Relaxed structures: CsCuF3

In CsCuF3, a fraction x of the Cs atoms was replaced by Rb. Every composition used one cell of 10 atoms with 2 of these sites, and the atoms and the lattice relaxed.

CsCuF3 (I4/mcm), relaxed in HSE06:
{"group": "I4/mcm", "cell": {"a": 6.664, "c": 7.841}, "sites": [["Cs", "4a", 0, 0, 0.25], ["Cu", "4d", 0, 0.5, 0], ["F", "4b", 0, 0.5, 0.25], ["F", "8h", 0.1944, 0.3056, 0]]}

CsCuF3 (I4/mcm), relaxed in HSE03:
{"group": "I4/mcm", "cell": {"a": 6.662, "c": 7.849}, "sites": [["Cs", "4a", 0, 0, 0.25], ["Cu", "4d", 0, 0.5, 0], ["F", "4b", 0, 0.5, 0.25], ["F", "8h", 0.1945, 0.3055, 0]]}

CsRbCu2F6 (I422), relaxed in HSE06:
{"group": "I422", "cell": {"a": 6.467, "c": 7.818}, "sites": [["Cs", "2a", 0, 0, 0], ["Cu", "4d", 0, 0.5, 0.25], ["F", "4c", 0, 0.5, 0], ["F", "8j", 0.2012, 0.2988, 0.75], ["Rb", "2b", 0, 0, 0.5]]}

CsRbCu2F6 (I422), relaxed in HSE03:
{"group": "I422", "cell": {"a": 6.464, "c": 7.827}, "sites": [["Cs", "2a", 0, 0, 0], ["Cu", "4d", 0, 0.5, 0.25], ["F", "4c", 0, 0.5, 0], ["F", "8j", 0.2013, 0.2987, 0.75], ["Rb", "2b", 0, 0, 0.5]]}

RbCuF3 (I4/mcm), relaxed in PBEsol:
{"group": "I4/mcm", "cell": {"a": 5.888, "c": 7.943}, "sites": [["Cu", "4d", 0, 0.5, 0], ["F", "4b", 0, 0.5, 0.25], ["F", "8h", 0.2275, 0.2725, 0], ["Rb", "4a", 0, 0, 0.25]]}

RbCuF3 (I4/mcm), relaxed in HSE06:
{"group": "I4/mcm", "cell": {"a": 6.233, "c": 7.794}, "sites": [["Cu", "4d", 0, 0.5, 0], ["F", "4b", 0, 0.5, 0.25], ["F", "8h", 0.2098, 0.2902, 0], ["Rb", "4a", 0, 0, 0.25]]}

RbCuF3 (I4/mcm), relaxed in HSE03:
{"group": "I4/mcm", "cell": {"a": 6.228, "c": 7.805}, "sites": [["Cu", "4d", 0, 0.5, 0], ["F", "4b", 0, 0.5, 0.25], ["F", "8h", 0.2101, 0.2899, 0], ["Rb", "4a", 0, 0, 0.25]]}
